Relaxed structures: Pmc21 AlInN2(110) [wurtzite (10-10)] on R-3m Sr2NBr(0001)

3 cells of AlInN2(110) on 8 of Sr2NBr(0001), with [1-10] along [1-100]; the film is strained by +2.4% and −2.6% in the plane and +0.0% along its normal. The learned potential PET-MAD placed the film on the substrate, for up to three pairs of terminations. DFT then relaxed up to 6 Å on each side of the interface, with the rest of the substrate held and the rest of the film rigid, and the same atoms of each slab alone.

The interface (42 Al, 24 Br, 42 In, 108 N and 48 Sr atoms), relaxed in r2SCAN+rVV10:
264
Lattice="-5.8846 -3.3975 0 7.8461 -13.5899 0 0 0 56" pbc="T T F"
Br 5.836 -12.484 7.096
Br 3.875 -9.086 7.096
Br 1.913 -5.689 7.096
Br -0.048 -2.291 7.096
Sr 5.827 -10.227 9.187
Sr 3.865 -6.829 9.187
Sr 1.903 -3.432 9.187
Sr -0.058 -0.034 9.187
Sr 3.969 -13.567 9.274
Sr 2.008 -10.169 9.274
Sr 0.046 -6.772 9.274
Sr -1.915 -3.374 9.274
N 1.976 -14.715 10.557
N 5.867 -14.731 10.606
N 0.014 -11.317 10.557
N 3.905 -11.333 10.606
N -1.947 -7.92 10.557
N 1.944 -7.936 10.606
N -3.909 -4.522 10.557
N -0.018 -4.538 10.606
Sr 1.946 -12.469 11.885
Sr 5.9 -12.449 11.905
Sr -0.015 -9.071 11.885
Sr 3.938 -9.051 11.905
Sr -1.977 -5.674 11.885
Sr 1.977 -5.654 11.905
Sr -3.938 -2.276 11.885
Sr 0.015 -2.256 11.905
Br 3.923 -13.59 14.205
Br 1.961 -10.192 14.205
Br 5.885 -10.192 14.205
Br 0 -6.795 14.205
Br 3.923 -6.795 14.205
Br -1.962 -3.397 14.205
Br 1.961 -3.397 14.205
Br 0 0 14.205
Sr 1.961 -14.722 16.514
Sr 0 -11.325 16.514
Sr 3.923 -11.325 16.514
Sr -1.962 -7.927 16.514
Sr 1.962 -7.927 16.514
Sr -3.923 -4.53 16.514
Sr 0 -4.53 16.514
Sr -1.962 -1.132 16.514
N 1.961 -12.457 17.847
N 5.885 -12.457 17.847
N 0 -9.06 17.847
N 3.923 -9.06 17.847
N -1.962 -5.662 17.847
N 1.961 -5.662 17.847
N -3.923 -2.265 17.847
N 0 -2.265 17.847
Sr 3.923 -13.59 19.179
Sr 1.961 -10.192 19.179
Sr 5.885 -10.192 19.179
Sr 0 -6.795 19.179
Sr 3.923 -6.795 19.179
Sr -1.962 -3.397 19.179
Sr 1.961 -3.397 19.179
Sr 0 0 19.179
Br 1.961 -14.722 21.488
Br 0 -11.325 21.488
Br 3.923 -11.325 21.488
Br -1.962 -7.927 21.488
Br 1.962 -7.927 21.488
Br -3.923 -4.53 21.488
Br 0 -4.53 21.488
Br -1.962 -1.132 21.488
Sr 1.962 -12.453 23.743
Sr 3.918 -9.039 23.744
Sr 5.889 -12.464 23.75
Sr -0.003 -9.033 23.795
Sr -1.946 -5.656 23.847
Sr 1.946 -5.656 23.83
Sr -3.913 -2.27 23.796
Sr -0.008 -2.282 23.833
N 0.027 -13.579 25.022
N 1.938 -10.185 25.049
N 3.907 -13.615 25.071
N -1.955 -10.162 25.097
N -5.868 -3.396 25.114
N -3.916 -6.786 25.183
N -0.028 -6.785 25.176
N -1.971 -3.413 25.178
Sr 3.948 -11.284 26.346
Sr 1.926 -14.722 26.405
Sr -0.015 -11.336 26.395
Sr 5.881 -14.657 26.462
Sr -1.989 -7.951 26.484
Sr 2.026 -7.955 26.467
Sr -3.947 -4.534 26.461
Sr 0.037 -4.522 26.569
Br 5.797 -12.33 28.441
Br 4.013 -9.127 28.394
Br 2.033 -5.804 28.613
Br -0.035 -2.117 28.58
N -3.03 -6.23 30.936
N 2.221 -15.281 30.987
N -0.42 -10.738 30.988
In 1.434 -7.572 31.038
N 5.035 -14.024 31.148
In 4.093 -12.191 31.056
N 2.356 -9.407 31.116
N -0.241 -4.906 31.084
In -1.184 -3.07 31.068
Al 1.198 -13.877 31.334
Al -1.435 -9.334 31.342
Al -4.046 -4.833 31.334
N 2.087 -12.326 31.742
In 6.926 -13.416 31.822
Al 1.214 -10.647 31.845
In 4.27 -8.876 31.795
N -0.547 -7.792 31.758
Al -1.406 -6.123 31.832
In 1.657 -4.345 31.799
N -3.166 -3.297 31.776
Al 3.84 -15.21 31.878
N 5.373 -10.739 31.988
N 2.755 -6.196 32.024
N 0.151 -1.688 32.033
N 3.555 -14.854 33.795
In 2.585 -12.911 33.826
N 0.946 -10.33 33.782
In -0.025 -8.386 33.82
N -1.675 -5.799 33.773
In -2.647 -3.864 33.839
N 6.643 -12.754 33.891
Al 5.583 -11.224 33.867
N 4.027 -8.232 33.885
Al 2.969 -6.696 33.874
N 1.413 -3.702 33.887
Al 0.355 -2.169 33.883
N 0.646 -13.205 34.64
N -1.962 -8.677 34.647
Al 2.418 -16.061 34.741
In 5.421 -14.269 34.743
Al -0.197 -11.531 34.732
In 2.802 -9.737 34.742
Al -2.809 -7.006 34.732
In 0.187 -5.213 34.741
N -4.587 -4.144 34.653
N 3.959 -11.591 34.819
N 1.342 -7.064 34.823
N -1.275 -2.533 34.825
N 2.146 -15.697 36.601
In 1.136 -13.776 36.638
N -0.47 -11.167 36.601
In -1.479 -9.246 36.638
N -3.085 -6.637 36.601
In -4.094 -4.716 36.638
Al 4.137 -12.05 36.688
Al 1.522 -7.52 36.688
Al -1.093 -2.99 36.688
N 5.18 -13.601 36.774
N 2.564 -9.071 36.774
N -0.051 -4.541 36.774
N 5.097 -10.65 37.502
N 2.482 -6.12 37.502
N -0.134 -1.59 37.502
In 3.968 -15.133 37.634
Al 6.879 -13.508 37.587
In 1.353 -10.604 37.634
Al 4.263 -8.979 37.587
In -1.262 -6.074 37.634
Al 1.648 -4.449 37.587
N 2.504 -12.44 37.672
N -0.111 -7.91 37.672
N -2.726 -3.38 37.672
N 6.585 -13.134 39.457
Al 2.692 -12.885 39.543
In 5.575 -11.213 39.493
N 3.97 -8.604 39.457
Al 0.076 -8.355 39.543
In 2.96 -6.683 39.493
N 1.354 -4.074 39.457
Al -2.539 -3.825 39.543
In 0.345 -2.154 39.493
N 3.734 -14.436 39.629
N 1.119 -9.906 39.629
N -1.496 -5.376 39.629
Al 5.433 -14.343 40.442
N 3.652 -11.485 40.358
Al 2.818 -9.813 40.442
N 1.036 -6.955 40.358
Al 0.202 -5.283 40.442
N -1.579 -2.425 40.358
In 2.523 -15.968 40.489
N 1.059 -13.274 40.528
In -0.092 -11.438 40.489
N -1.556 -8.744 40.528
In -2.708 -6.908 40.489
N -4.172 -4.214 40.528
N 5.139 -13.968 42.312
In 4.13 -12.048 42.348
N 2.524 -9.438 42.312
In 1.515 -7.518 42.348
N -0.091 -4.908 42.312
In -1.101 -2.988 42.348
Al 1.246 -13.719 42.399
Al -1.369 -9.189 42.399
Al -3.984 -4.659 42.399
N 2.289 -15.27 42.485
N -0.327 -10.74 42.485
N -2.942 -6.21 42.485
N 2.206 -12.319 43.213
N -0.409 -7.789 43.213
N -3.025 -3.259 43.213
Al 3.988 -15.177 43.298
In 6.962 -13.405 43.344
Al 1.372 -10.648 43.298
In 4.347 -8.875 43.344
Al -1.243 -6.118 43.298
In 1.732 -4.345 43.344
N 5.498 -10.711 43.383
N 2.883 -6.181 43.383
N 0.268 -1.651 43.383
N 3.676 -14.779 45.164
In 2.658 -12.856 45.235
Al 5.692 -11.141 45.247
N 1.061 -10.249 45.164
In 0.042 -8.326 45.235
Al 3.077 -6.612 45.247
N -1.554 -5.719 45.164
In -2.573 -3.796 45.235
Al 0.461 -2.081 45.247
N 6.727 -12.705 45.338
N 4.112 -8.175 45.338
N 1.496 -3.646 45.338
Al 2.546 -16.002 46.109
In 5.512 -14.249 46.139
N 0.737 -13.149 46.089
Al -0.07 -11.472 46.109
In 2.896 -9.719 46.139
N -1.879 -8.619 46.089
Al -2.685 -6.942 46.109
In 0.281 -5.189 46.139
N -4.494 -4.089 46.089
N 4.079 -11.537 46.204
N 1.464 -7.007 46.204
N -1.152 -2.477 46.204
N 2.227 -15.565 47.992
N -0.389 -11.035 47.992
N -3.004 -6.505 47.992
Al 4.239 -11.937 48.135
Al 1.624 -7.407 48.135
Al -0.992 -2.877 48.135
In 1.163 -13.69 48.163
N 5.264 -13.511 48.207
In -1.452 -9.16 48.163
N 2.649 -8.982 48.207
In -4.067 -4.63 48.163
N 0.033 -4.452 48.207
Al 7.034 -13.517 48.644
Al 4.418 -8.987 48.644
Al 1.803 -4.457 48.644
In 4.121 -15.135 48.91
N 2.597 -12.346 48.903
In 1.506 -10.605 48.91
N -0.018 -7.816 48.903
In -1.109 -6.075 48.91
N -2.634 -3.286 48.903
N 5.143 -10.561 48.96
N 2.527 -6.031 48.96
N -0.088 -1.501 48.96

The strained slab of Pmc21 AlInN2(110) [wurtzite (10-10)] alone (42 Al, 42 In and 84 N atoms), relaxed in r2SCAN+rVV10:
168
Lattice="-5.8846 -3.3975 0 7.8461 -13.5899 0 0 0 32" pbc="T T F"
N 2.199 -15.271 7.017
N -0.416 -10.742 7.016
N -3.031 -6.211 7.016
N 5.017 -13.968 7.097
In 4.052 -12.153 7.067
N 2.402 -9.438 7.097
In 1.436 -7.623 7.067
N -0.214 -4.908 7.096
In -1.179 -3.093 7.067
Al 1.195 -13.864 7.346
Al -1.42 -9.334 7.346
Al -4.036 -4.804 7.346
Al 3.835 -15.181 7.85
In 6.902 -13.397 7.819
N 2.076 -12.324 7.787
Al 1.219 -10.651 7.85
In 4.287 -8.867 7.819
N -0.539 -7.794 7.787
Al -1.396 -6.121 7.85
In 1.672 -4.337 7.819
N -3.155 -3.264 7.787
N 5.369 -10.732 7.998
N 2.753 -6.202 7.998
N 0.138 -1.672 7.998
N 3.568 -14.843 9.79
In 2.587 -12.909 9.844
N 0.952 -10.313 9.79
In -0.028 -8.379 9.844
N -1.663 -5.783 9.79
In -2.644 -3.849 9.844
N 6.642 -12.749 9.902
Al 5.583 -11.22 9.877
N 4.026 -8.219 9.902
Al 2.968 -6.69 9.877
N 1.411 -3.689 9.902
Al 0.353 -2.16 9.877
N 0.643 -13.196 10.65
N -1.972 -8.666 10.65
N -4.588 -4.136 10.65
Al 2.423 -16.049 10.739
Al -0.192 -11.519 10.739
Al -2.808 -6.989 10.739
In 5.422 -14.26 10.754
N 3.96 -11.581 10.83
In 2.807 -9.73 10.754
N 1.345 -7.051 10.831
In 0.192 -5.2 10.754
N -1.27 -2.521 10.83
N 2.149 -15.684 12.608
In 1.14 -13.763 12.645
N -0.466 -11.153 12.608
In -1.475 -9.233 12.645
N -3.081 -6.624 12.608
In -4.091 -4.703 12.645
Al 4.141 -12.037 12.695
Al 1.526 -7.507 12.695
Al -1.09 -2.977 12.695
N 5.184 -13.588 12.781
N 2.568 -9.058 12.781
N -0.047 -4.528 12.781
N 5.101 -10.637 13.509
N 2.485 -6.107 13.509
N -0.13 -1.577 13.509
In 3.972 -15.12 13.641
Al 6.882 -13.495 13.594
In 1.357 -10.59 13.641
Al 4.267 -8.965 13.594
In -1.259 -6.06 13.641
Al 1.652 -4.435 13.594
N 2.508 -12.427 13.679
N -0.107 -7.897 13.679
N -2.723 -3.367 13.679
N 6.588 -13.121 15.464
In 5.579 -11.2 15.5
N 3.973 -8.591 15.464
In 2.964 -6.67 15.5
N 1.358 -4.061 15.464
In 0.348 -2.14 15.5
N 3.738 -14.422 15.636
Al 2.696 -12.872 15.55
N 1.123 -9.893 15.636
Al 0.08 -8.342 15.55
N -1.493 -5.363 15.636
Al -2.535 -3.812 15.55
Al 5.437 -14.33 16.449
N 3.655 -11.472 16.365
Al 2.821 -9.8 16.449
N 1.04 -6.941 16.365
Al 0.206 -5.27 16.449
N -1.575 -2.412 16.365
In 2.527 -15.955 16.496
N 1.063 -13.261 16.535
In -0.089 -11.425 16.496
N -1.553 -8.731 16.535
In -2.704 -6.895 16.496
N -4.168 -4.201 16.535
N 5.143 -13.955 18.319
N 2.528 -9.425 18.319
N -0.088 -4.895 18.319
Al 1.25 -13.706 18.406
In 4.134 -12.035 18.355
Al -1.365 -9.176 18.406
In 1.518 -7.505 18.355
Al -3.981 -4.646 18.406
In -1.097 -2.975 18.355
N 2.292 -15.257 18.492
N -0.323 -10.727 18.492
N -2.938 -6.197 18.492
N 2.21 -12.306 19.22
N -0.406 -7.776 19.22
N -3.021 -3.246 19.22
Al 3.991 -15.164 19.305
Al 1.376 -10.634 19.305
Al -1.239 -6.104 19.305
In 6.966 -13.392 19.351
N 5.502 -10.698 19.39
In 4.35 -8.862 19.351
N 2.886 -6.168 19.39
In 1.735 -4.332 19.351
N 0.271 -1.638 19.39
N 3.68 -14.766 21.171
In 2.661 -12.843 21.242
N 1.065 -10.236 21.171
In 0.046 -8.313 21.242
N -1.551 -5.706 21.171
In -2.57 -3.783 21.242
N 6.731 -12.692 21.345
Al 5.696 -11.128 21.254
N 4.115 -8.162 21.345
Al 3.081 -6.598 21.254
N 1.5 -3.632 21.345
Al 0.465 -2.068 21.254
Al 2.55 -15.989 22.116
In 5.516 -14.236 22.146
N 0.74 -13.136 22.096
Al -0.066 -11.459 22.116
In 2.9 -9.706 22.146
N -1.875 -8.606 22.096
Al -2.681 -6.929 22.116
In 0.285 -5.176 22.146
N -4.49 -4.076 22.096
N 4.083 -11.524 22.211
N 1.467 -6.994 22.211
N -1.148 -2.464 22.211
N 2.23 -15.552 23.999
N -0.385 -11.022 23.999
N -3.001 -6.492 23.999
Al 4.243 -11.924 24.142
Al 1.628 -7.394 24.142
Al -0.988 -2.864 24.142
In 1.167 -13.677 24.17
N 5.268 -13.498 24.214
In -1.448 -9.147 24.17
N 2.652 -8.968 24.214
In -4.064 -4.617 24.17
N 0.037 -4.439 24.214
Al 7.037 -13.504 24.651
Al 4.422 -8.974 24.651
Al 1.807 -4.444 24.651
In 4.125 -15.122 24.917
N 2.601 -12.333 24.91
In 1.51 -10.592 24.917
N -0.015 -7.803 24.91
In -1.106 -6.062 24.917
N -2.63 -3.273 24.91
N 5.146 -10.548 24.967
N 2.531 -6.018 24.967
N -0.084 -1.488 24.967
